Relaxed surfaces of HfPd12Sn3 (P4/mmm)

Miller indices refer to the conventional cell with roughly a = 4.0 Å, c = 16.1 Å. A slab's termination, or an adsorbate's site, needn't be the most stable one. Unless it was free, the lattice is the bulk crystal's, which may come from another functional.

A (001) slab (HfPd12Sn3), relaxed in RPBE with the first 8 atoms held:
16
Lattice="4.0674 0 0 0 4.0674 0 0 0 29.2124" pbc="T T F"
Pd 2.034 0 11.468
Pd 0 2.034 11.468
Pd 2.034 2.034 13.534
Sn 0 0 13.557
Pd 2.034 0 15.579
Pd 0 2.034 15.579
Sn 0 0 17.623
Pd 2.034 2.034 17.623
Pd 2.034 0 7.555
Pd 0 2.034 7.555
Hf 0 0 9.425
Pd 2.034 2.034 9.483
Pd 2.034 0 19.676
Pd 0 2.034 19.676
Sn 0 0 21.666
Pd 2.034 2.034 21.696

A (001) slab with H added as an adsorbate (HHf2Pd24Sn6), relaxed in RPBE with the first 24 atoms held:
33
Lattice="4.0674 4.0674 0 -4.0674 4.0674 0 0 0 29.2124" pbc="T T F"
Sn 0 0 6.296
Pd -2.034 2.034 6.266
Pd 2.034 2.034 6.266
Sn 0 4.067 6.296
Pd 0 2.034 8.287
Pd -2.034 4.067 8.287
Pd 2.034 4.067 8.287
Pd 0 6.101 8.287
Sn 0 0 10.339
Pd -2.034 2.034 10.339
Pd 2.034 2.034 10.339
Sn 0 4.067 10.339
Pd 0 2.034 12.383
Pd -2.034 4.067 12.383
Pd 2.034 4.067 12.383
Pd 0 6.101 12.383
Sn 0 0 14.406
Pd -2.034 2.034 14.429
Pd 2.034 2.034 14.429
Sn 0 4.067 14.406
Pd 0 2.034 16.494
Pd -2.034 4.067 16.494
Pd 2.034 4.067 16.494
Pd 0 6.101 16.494
Hf 0 0 18.511
Pd -2.034 2.034 18.492
Pd 2.034 2.034 18.453
Hf 0 4.067 18.511
Pd 0.013 2.034 20.412
Pd -2.034 4.081 20.412
Pd 2.034 4.054 20.412
Pd -0.013 6.101 20.412
H 2.034 2.034 20.726

A (001) slab with H added as an adsorbate (HHf2Pd24Sn6), relaxed in RPBE with the first 24 atoms held:
33
Lattice="4.0674 4.0674 0 -4.0674 4.0674 0 0 0 29.2124" pbc="T T F"
Sn 0 0 6.296
Pd -2.034 2.034 6.266
Pd 2.034 2.034 6.266
Sn 0 4.067 6.296
Pd 0 2.034 8.287
Pd -2.034 4.067 8.287
Pd 2.034 4.067 8.287
Pd 0 6.101 8.287
Sn 0 0 10.339
Pd -2.034 2.034 10.339
Pd 2.034 2.034 10.339
Sn 0 4.067 10.339
Pd 0 2.034 12.383
Pd -2.034 4.067 12.383
Pd 2.034 4.067 12.383
Pd 0 6.101 12.383
Sn 0 0 14.406
Pd -2.034 2.034 14.429
Pd 2.034 2.034 14.429
Sn 0 4.067 14.406
Pd 0 2.034 16.494
Pd -2.034 4.067 16.494
Pd 2.034 4.067 16.494
Pd 0 6.101 16.494
Pd -2.024 2.037 18.492
Pd 2.024 2.037 18.492
Hf 0 4.081 18.499
Hf 0 8.127 18.506
Pd -2.113 4.061 20.447
Pd 2.113 4.061 20.447
Pd 0 6.012 20.41
Pd 0 2.132 20.469
H 0 0.307 20.705

A (001) slab with H added as an adsorbate (HHf2Pd24Sn6), relaxed in RPBE with the first 24 atoms held:
33
Lattice="4.0674 4.0674 0 -4.0674 4.0674 0 0 0 29.2124" pbc="T T F"
Pd 0 2.034 6.305
Pd -2.034 4.067 6.305
Pd 2.034 4.067 6.305
Pd 0 6.101 6.305
Hf 0 0 8.175
Pd -2.034 2.034 8.233
Pd 2.034 2.034 8.233
Hf 0 4.067 8.175
Pd 0 2.034 10.218
Pd -2.034 4.067 10.218
Pd 2.034 4.067 10.218
Pd 0 6.101 10.218
Sn 0 0 12.307
Pd -2.034 2.034 12.284
Pd 2.034 2.034 12.284
Sn 0 4.067 12.307
Pd 0 2.034 14.329
Pd -2.034 4.067 14.329
Pd 2.034 4.067 14.329
Pd 0 6.101 14.329
Sn 0 0 16.373
Pd -2.034 2.034 16.373
Pd 2.034 2.034 16.373
Sn 0 4.067 16.373
Pd 0.015 2.034 18.414
Pd -2.034 4.083 18.414
Pd 2.035 4.053 18.415
Pd -0.015 6.102 18.415
Pd -2.032 2.035 20.383
Sn 0.001 4.068 20.43
Sn 4.066 4.066 20.448
Pd 2.033 2.033 20.558
H 2.039 2.039 22.168

A (001) slab with S added as an adsorbate (Hf2Pd24SSn6), relaxed in RPBE with the first 24 atoms held:
33
Lattice="4.0674 4.0674 0 -4.0674 4.0674 0 0 0 29.2124" pbc="T T F"
Sn 0 0 6.296
Pd -2.034 2.034 6.266
Pd 2.034 2.034 6.266
Sn 0 4.067 6.296
Pd 0 2.034 8.287
Pd -2.034 4.067 8.287
Pd 2.034 4.067 8.287
Pd 0 6.101 8.287
Sn 0 0 10.339
Pd -2.034 2.034 10.339
Pd 2.034 2.034 10.339
Sn 0 4.067 10.339
Pd 0 2.034 12.383
Pd -2.034 4.067 12.383
Pd 2.034 4.067 12.383
Pd 0 6.101 12.383
Sn 0 0 14.406
Pd -2.034 2.034 14.429
Pd 2.034 2.034 14.429
Sn 0 4.067 14.406
Pd 0 2.034 16.494
Pd -2.034 4.067 16.494
Pd 2.034 4.067 16.494
Pd 0 6.101 16.494
Pd 2.034 2.034 18.412
Hf 0 0 18.522
Pd -2.034 2.034 18.505
Hf 0 4.067 18.522
Pd -0.005 2.034 20.463
Pd -2.034 4.062 20.463
Pd 2.034 4.073 20.462
Pd 0.005 6.101 20.462
S 2.034 2.034 21.727
